Relaxed structures from a DFT study of these cases:
- Zn in place of one Mo atom in the top plane of the Mo(110) surface
- Zn in place of one Mo atom 2.1 Å below the Mo(110) surface
- Zn in place of one Mo atom 4.4 Å below the Mo(110) surface

They can include metastable forms, forms that only their symmetry keeps from distorting, and reference structures, such as a clean host or a free molecule. Many lattices were held, and may come from another functional. Learned potentials proposed many of the starting structures, and made any amorphous part.

A slab (47 Mo and 1 Zn atoms), relaxed in rev-vdW-DF2 with the first 16 atoms held:
48
Lattice="7.7127 0 0 -2.5709 7.2716 0 0 0 24.6" pbc="T T F"
Mo 0 0 5.5
Mo 2.571 0.909 5.5
Mo 5.142 1.818 5.5
Mo 0 2.727 5.5
Mo 2.571 3.636 5.5
Mo 5.142 4.545 5.5
Mo 0 5.454 5.5
Mo 2.571 6.363 5.5
Mo 3.856 0 7.727
Mo 6.427 0.909 7.727
Mo 1.286 1.818 7.727
Mo 3.856 2.727 7.727
Mo -1.286 3.636 7.727
Mo 1.286 4.545 7.727
Mo 3.856 5.454 7.727
Mo -1.286 6.363 7.727
Mo 2.57 0.909 9.947
Mo 0.001 2.726 9.947
Mo 0 -0.001 9.957
Mo 5.142 1.818 9.965
Mo 2.571 3.636 9.957
Mo 5.14 4.546 9.961
Mo 0 5.453 9.965
Mo 2.573 6.361 9.961
Mo 6.431 0.912 12.182
Mo 1.285 1.817 12.195
Mo 3.852 2.723 12.182
Mo 6.424 3.637 12.191
Mo 1.284 4.539 12.182
Mo 3.856 5.453 12.181
Mo -1.284 6.367 12.182
Mo 1.288 7.269 12.191
Mo 2.567 0.91 14.414
Mo 5.142 1.817 14.427
Mo 0.003 2.724 14.414
Mo 2.588 3.66 14.445
Mo 5.151 4.538 14.399
Mo 0 5.453 14.427
Mo 2.561 6.369 14.399
Mo 5.124 7.246 14.444
Mo 6.457 0.983 16.522
Mo 3.826 2.651 16.521
Mo 1.223 4.491 16.521
Mo -1.226 6.415 16.522
Mo 1.284 1.817 16.565
Mo 6.385 3.665 16.562
Mo 1.327 7.241 16.562
Zn 3.855 5.452 16.768

A slab (47 Mo and 1 Zn atoms), relaxed in rev-vdW-DF2 with the first 16 atoms held:
48
Lattice="7.7127 0 0 -2.5709 7.2716 0 0 0 24.6" pbc="T T F"
Mo 0 0 5.5
Mo 2.571 0.909 5.5
Mo 5.142 1.818 5.5
Mo 0 2.727 5.5
Mo 2.571 3.636 5.5
Mo 5.142 4.545 5.5
Mo 0 5.454 5.5
Mo 2.571 6.363 5.5
Mo 3.856 0 7.727
Mo 6.427 0.909 7.727
Mo 1.286 1.818 7.727
Mo 3.856 2.727 7.727
Mo -1.286 3.636 7.727
Mo 1.286 4.545 7.727
Mo 3.856 5.454 7.727
Mo -1.286 6.363 7.727
Mo 7.71 0 9.953
Mo 2.571 0.909 9.952
Mo 5.144 1.818 9.953
Mo -0.002 2.728 9.958
Mo 2.57 3.638 9.953
Mo 5.142 4.545 9.975
Mo 0.001 5.452 9.953
Mo 2.573 6.361 9.958
Mo 6.427 0.909 12.177
Mo 1.272 1.828 12.157
Mo 3.845 2.71 12.204
Mo 6.424 3.638 12.173
Mo 1.285 4.545 12.177
Mo 3.86 5.451 12.173
Mo -1.274 6.379 12.204
Mo 1.299 7.262 12.157
Zn 2.571 0.909 14.403
Mo 5.163 1.836 14.421
Mo 0.021 2.712 14.422
Mo 2.581 3.662 14.421
Mo 5.142 4.545 14.412
Mo -0.01 5.428 14.421
Mo 2.55 6.378 14.422
Mo 5.12 7.254 14.421
Mo 6.427 0.909 16.544
Mo 3.828 2.686 16.459
Mo 1.286 4.545 16.543
Mo -1.257 6.403 16.46
Mo 1.21 1.871 16.589
Mo 6.408 3.649 16.584
Mo 3.876 5.441 16.584
Mo 1.361 7.218 16.589

A slab (47 Mo and 1 Zn atoms), relaxed in rev-vdW-DF2 with the first 16 atoms held:
48
Lattice="7.7127 0 0 -2.5709 7.2716 0 0 0 24.6" pbc="T T F"
Mo 0 0 5.5
Mo 2.571 0.909 5.5
Mo 5.142 1.818 5.5
Mo 0 2.727 5.5
Mo 2.571 3.636 5.5
Mo 5.142 4.545 5.5
Mo 0 5.454 5.5
Mo 2.571 6.363 5.5
Mo 3.856 0 7.727
Mo 6.427 0.909 7.727
Mo 1.286 1.818 7.727
Mo 3.856 2.727 7.727
Mo -1.286 3.636 7.727
Mo 1.286 4.545 7.727
Mo 3.856 5.454 7.727
Mo -1.286 6.363 7.727
Mo 2.549 0.924 9.927
Mo -0.007 2.732 9.943
Mo 5.15 4.539 9.943
Mo 2.593 6.347 9.927
Mo 0 0 9.958
Mo 5.125 1.794 9.984
Mo 2.571 3.636 9.958
Mo 0.017 5.477 9.984
Zn 3.857 0 12.154
Mo 6.452 0.927 12.173
Mo 1.307 1.803 12.174
Mo 3.866 2.756 12.173
Mo -1.285 3.636 12.169
Mo 1.277 4.515 12.173
Mo 3.835 5.469 12.174
Mo -1.31 6.345 12.173
Mo 0.001 0 14.412
Mo 2.556 0.92 14.426
Mo 5.129 1.798 14.375
Mo -0.005 2.731 14.42
Mo 2.572 3.636 14.411
Mo 5.148 4.541 14.42
Mo 0.014 5.473 14.374
Mo 2.587 6.351 14.425
Mo 3.856 0.001 16.545
Mo 6.419 0.9 16.528
Mo 1.298 1.81 16.539
Mo 3.849 2.718 16.528
Mo -1.286 3.637 16.502
Mo 1.292 4.556 16.528
Mo 3.843 5.464 16.539
Mo -1.279 6.373 16.528
